Relaxed surfaces of BaNi (R-3m)

Miller indices refer to the conventional cell with roughly a = 4.0 Å, c = 26.6 Å. A slab's termination, or an adsorbate's site, needn't be the most stable one. Unless it was free, the lattice is the bulk crystal's, which may come from another functional.

A (0001) slab (4 Ba and 4 Ni atoms), relaxed in r2SCAN+rVV10:
8
Lattice="4.1817 0 0 -2.0908 3.6215 0 0 0 28.3578" pbc="T T F"
Ba 0 2.414 7.926
Ni 0 0 9.939
Ni 2.091 1.207 9.941
Ba 0 2.414 12.026
Ba 2.091 1.207 16.332
Ni 0 0 18.419
Ni 0 2.414 18.417
Ba 2.091 1.207 20.432

A (0001) slab (4 Ba and 4 Ni atoms), relaxed in r2SCAN:
8
Lattice="4.1817 0 0 -2.0908 3.6215 0 0 0 28.3654" pbc="T T F"
Ba 0 0 7.86
Ni 2.091 1.207 9.887
Ni 0 2.414 9.888
Ba 0 0 11.985
Ba 0 2.414 16.381
Ni 0 0 18.477
Ni 2.091 1.207 18.479
Ba 0 2.414 20.506

A (0001) slab with H added as an adsorbate (12 Ba, 1 H and 12 Ni atoms, net moment 0.1 μB), relaxed in r2SCAN with the first 12 atoms held:
25
Lattice="0 7.2429 0 -6.2725 3.6215 0 0 0 28.3654" pbc="T T F"
Ba 0 0 6.61
Ba -2.091 3.621 6.61
Ba -4.182 7.243 6.61
Ni -2.091 1.207 8.637
Ni -4.182 2.414 8.638
Ni 0 2.414 8.638
Ni -4.182 4.829 8.637
Ni 0 4.829 8.637
Ni -2.091 6.036 8.638
Ba 0 0 10.735
Ba -2.091 3.621 10.735
Ba -4.182 7.243 10.735
Ba -4.114 2.375 15.151
Ba -6.213 6.007 15.15
Ba -2.036 5.999 15.15
Ni -6.213 3.587 17.136
Ni -2.041 1.178 17.215
Ni -2.03 3.585 17.241
Ni -4.112 4.8 17.217
Ni -4.12 7.208 17.241
Ni -6.213 8.404 17.217
Ba -4.216 2.434 19.304
Ba -6.215 5.893 19.306
Ba -1.939 6.057 19.306
H -6.21 3.585 20.584

A (0001) slab with CO added as an adsorbate (12 Ba, 1 C, 12 Ni and 1 O atoms, net moment 0.9 μB), relaxed in r2SCAN with the first 12 atoms held:
26
Lattice="0 7.2429 0 -6.2725 3.6215 0 0 0 28.3654" pbc="T T F"
Ba 0 0 6.61
Ba -2.091 3.621 6.61
Ba -4.182 7.243 6.61
Ni -2.091 1.207 8.637
Ni -4.182 2.414 8.638
Ni 0 2.414 8.638
Ni -4.182 4.829 8.637
Ni 0 4.829 8.637
Ni -2.091 6.036 8.638
Ba 0 0 10.735
Ba -2.091 3.621 10.735
Ba -4.182 7.243 10.735
Ba -4.184 2.458 15.168
Ba 0 2.451 15.175
Ba -2.089 6.079 15.168
Ni 0 0.05 17.205
Ni -2.099 1.258 17.221
Ni -2.089 3.668 17.245
Ni -4.174 4.879 17.221
Ni 0 4.872 17.222
Ni -4.183 7.29 17.245
Ba -4.235 2.474 19.327
Ba -2.038 6.095 19.327
Ba 0 2.407 19.393
C 0 0.133 20.945
O 0 6.2 21.305
